Relaxed structures: F-43m InAs(110) on I41/amd HfSiO4(100)

3 cells of InAs(110) on 2 of HfSiO4(100), with [001] along [001]; the film is strained by +1.6% and −2.1% in the plane and +0.6% along its normal. The learned potential PET-MAD placed the film on the substrate, for up to three pairs of terminations. DFT then relaxed up to 6 Å on each side of the interface, with the rest of the substrate held and the rest of the film rigid, and the same atoms of each slab alone.

The interface (33 As, 24 Hf, 33 In, 96 O and 24 Si atoms), relaxed in r2SCAN+rVV10:
210
Lattice="5.9625 0 0 0 13.114 0 0 0 56" pbc="T T F"
O 5.711 0 6.814
O 4.722 3.277 6.814
O 5.711 6.557 6.814
O 4.722 9.834 6.814
O 3.362 1.182 7.868
O 1.109 2.094 7.866
Si 5.926 3.277 7.871
O 1.108 4.462 7.865
O 3.361 5.371 7.866
Si 4.507 6.555 7.871
O 3.362 7.739 7.868
O 1.109 8.651 7.866
Si 5.926 9.834 7.871
O 1.108 11.019 7.865
O 3.361 11.928 7.866
Si 4.507 13.112 7.871
Hf 1.419 -0.001 8.048
Hf 3.05 3.277 8.048
Hf 1.419 6.556 8.048
Hf 3.05 9.835 8.048
O 4.947 3.279 9.22
O 5.487 6.555 9.22
O 4.947 9.836 9.22
O 5.487 13.112 9.22
O 2.587 3.279 10.067
O 1.883 6.555 10.068
O 2.587 9.836 10.067
O 1.883 13.112 10.068
Si 2.972 -0.001 11.279
Hf 5.941 0 11.271
O 4.043 1.214 11.283
O 0.427 2.063 11.283
Si 1.5 3.277 11.28
Hf 4.493 3.279 11.271
O 0.428 4.492 11.284
O 4.044 5.342 11.283
Si 2.972 6.556 11.279
Hf 5.941 6.557 11.271
O 4.043 7.771 11.283
O 0.427 8.62 11.283
Si 1.5 9.834 11.28
Hf 4.493 9.836 11.271
O 0.428 11.049 11.284
O 4.044 11.899 11.283
O 1.904 0 12.495
O 2.567 3.279 12.495
O 1.904 6.557 12.495
O 2.567 9.835 12.495
O 5.549 0 13.347
O 4.886 3.279 13.347
O 5.549 6.557 13.347
O 4.886 9.835 13.347
Hf 1.491 0 14.56
Si 4.472 0 14.56
O 3.395 1.213 14.56
O 1.077 2.065 14.56
Si 0 3.279 14.56
Hf 2.981 3.279 14.56
O 1.077 4.492 14.56
O 3.395 5.344 14.56
Hf 1.491 6.557 14.56
Si 4.472 6.557 14.56
O 3.395 7.77 14.56
O 1.077 8.622 14.56
Si 0 9.835 14.56
Hf 2.981 9.835 14.56
O 1.077 11.049 14.56
O 3.395 11.901 14.56
O 5.549 0 15.773
O 4.886 3.279 15.773
O 5.549 6.557 15.773
O 4.886 9.835 15.773
O 1.904 0 16.625
O 2.567 3.279 16.625
O 1.904 6.557 16.625
O 2.567 9.835 16.625
Hf 0 0 17.838
Si 2.981 0 17.838
O 4.058 1.213 17.838
O 0.414 2.065 17.838
Si 1.491 3.279 17.838
Hf 4.472 3.279 17.838
O 0.414 4.492 17.838
O 4.058 5.344 17.838
Hf 0 6.557 17.838
Si 2.981 6.557 17.838
O 4.058 7.77 17.838
O 0.414 8.622 17.838
Si 1.491 9.835 17.838
Hf 4.472 9.835 17.838
O 0.414 11.049 17.838
O 4.058 11.901 17.838
O 1.904 0 19.052
O 2.567 3.279 19.052
O 1.904 6.557 19.052
O 2.567 9.835 19.052
O 5.549 0 19.904
O 4.886 3.279 19.904
O 5.549 6.557 19.904
O 4.886 9.835 19.904
Hf 1.502 0 21.097
Si 4.475 0 21.113
O 3.405 1.214 21.122
O 1.071 2.06 21.111
Hf 2.972 3.288 21.122
Si 5.96 3.274 21.115
O 1.071 4.487 21.121
O 3.406 5.341 21.119
Hf 1.491 6.557 21.129
Si 4.482 6.557 21.131
O 3.406 7.772 21.12
O 1.071 8.627 21.122
Hf 2.972 9.826 21.123
Si 5.959 9.84 21.116
O 1.071 11.053 21.111
O 3.405 11.9 21.122
O 5.574 -0.001 22.318
O 4.882 3.268 22.333
O 5.559 6.556 22.347
O 4.882 9.847 22.334
O 2.548 3.286 23.191
O 1.91 6.556 23.166
O 2.548 9.828 23.193
O 1.906 13.112 23.167
Hf 0.047 -0.001 24.323
O 4.09 1.194 24.325
O 4.092 11.92 24.333
Si 2.987 0 24.38
O 0.461 2.047 24.375
Hf 4.463 3.273 24.369
O 4.052 5.345 24.387
Hf 0.021 6.556 24.448
Si 2.944 6.556 24.438
O 4.053 7.766 24.391
Hf 4.462 9.839 24.373
O 0.461 11.065 24.379
Si 1.51 3.293 24.457
O 0.357 4.449 24.498
O 0.356 8.663 24.496
Si 1.509 9.819 24.459
O 2.634 3.376 25.615
O 1.815 6.558 25.586
O 2.632 9.732 25.617
O 1.955 13.112 25.629
As 4.865 2.131 27.221
As 4.808 6.54 27.188
As 4.861 10.943 27.224
In 3.28 13.096 27.529
In 3.385 4.308 27.557
In 3.379 8.769 27.553
In 0.208 6.538 29.408
In 0.234 2.166 29.452
As 1.683 4.36 29.516
As 1.683 8.715 29.517
In 0.234 10.908 29.452
As 1.69 13.095 29.572
As 4.712 2.176 31.638
As 4.719 6.537 31.624
As 4.712 10.899 31.638
In 3.228 4.36 31.656
In 3.229 8.715 31.656
In 3.255 13.094 31.679
In 0.238 2.166 33.807
As 1.719 4.352 33.807
In 0.238 6.537 33.807
As 1.719 8.723 33.807
In 0.238 10.909 33.807
As 1.719 13.094 33.807
As 4.7 2.166 35.972
In 3.22 4.352 35.973
As 4.7 6.537 35.972
In 3.22 8.723 35.973
As 4.7 10.909 35.972
In 3.22 13.094 35.973
In 0.238 2.166 38.138
As 1.719 4.352 38.138
In 0.238 6.537 38.138
As 1.719 8.723 38.138
In 0.238 10.909 38.138
As 1.719 13.094 38.138
As 4.7 2.166 40.303
In 3.22 4.352 40.304
As 4.7 6.537 40.303
In 3.22 8.723 40.304
As 4.7 10.909 40.303
In 3.22 13.094 40.304
In 0.238 2.166 42.469
As 1.719 4.352 42.469
In 0.238 6.537 42.469
As 1.719 8.723 42.469
In 0.238 10.909 42.469
As 1.719 13.094 42.469
In 3.24 4.357 44.601
In 3.24 8.728 44.601
In 3.24 13.1 44.601
As 4.731 2.171 44.655
As 4.731 6.543 44.655
As 4.731 10.914 44.655
As 1.71 4.362 46.765
As 1.71 8.733 46.765
As 1.71 13.104 46.765
In 0.229 2.176 46.88
In 0.229 6.548 46.88
In 0.229 10.919 46.88
In 3.657 4.362 48.489
In 3.657 8.734 48.489
In 3.657 13.105 48.489
As 4.921 2.176 49.211
As 4.921 6.548 49.211
As 4.921 10.919 49.211

The strained slab of F-43m InAs(110) alone (33 As and 33 In atoms), relaxed in r2SCAN+rVV10:
66
Lattice="5.9625 0 0 0 13.114 0 0 0 35.84" pbc="T T F"
As 4.915 2.165 6.847
As 4.913 6.537 6.85
As 4.915 10.908 6.847
In 3.651 4.35 7.569
In 3.651 8.723 7.568
In 3.651 13.094 7.569
In 0.222 2.166 9.181
In 0.222 6.537 9.18
In 0.223 10.908 9.179
As 1.704 4.351 9.293
As 1.704 8.722 9.292
As 1.703 13.094 9.293
As 4.725 2.161 11.405
As 4.725 6.532 11.405
As 4.725 10.904 11.404
In 3.234 4.347 11.458
In 3.234 8.717 11.458
In 3.234 13.089 11.458
In 0.232 2.155 13.589
As 1.713 4.341 13.589
In 0.232 6.526 13.589
As 1.713 8.712 13.589
In 0.232 10.898 13.589
As 1.713 13.084 13.589
As 4.694 2.155 15.755
In 3.213 4.341 15.755
As 4.694 6.527 15.755
In 3.213 8.712 15.755
As 4.694 10.898 15.755
In 3.213 13.083 15.755
In 0.232 2.155 17.92
As 1.713 4.341 17.92
In 0.232 6.526 17.92
As 1.713 8.712 17.92
In 0.232 10.898 17.92
As 1.713 13.084 17.92
As 4.694 2.155 20.085
In 3.213 4.341 20.086
As 4.694 6.527 20.085
In 3.213 8.712 20.086
As 4.694 10.898 20.085
In 3.213 13.083 20.086
In 0.232 2.155 22.251
As 1.713 4.341 22.251
In 0.232 6.526 22.251
As 1.713 8.712 22.251
In 0.232 10.898 22.251
As 1.713 13.084 22.251
As 4.725 2.16 24.437
In 3.233 4.346 24.383
As 4.725 6.532 24.437
In 3.233 8.717 24.383
As 4.725 10.903 24.437
In 3.233 13.089 24.383
As 1.704 4.351 26.547
As 1.704 8.722 26.547
As 1.704 13.094 26.547
In 0.223 2.165 26.662
In 0.223 6.537 26.662
In 0.223 10.908 26.662
In 3.651 4.351 28.271
In 3.651 8.723 28.271
In 3.651 13.094 28.271
As 4.915 2.166 28.993
As 4.915 6.537 28.993
As 4.915 10.908 28.993
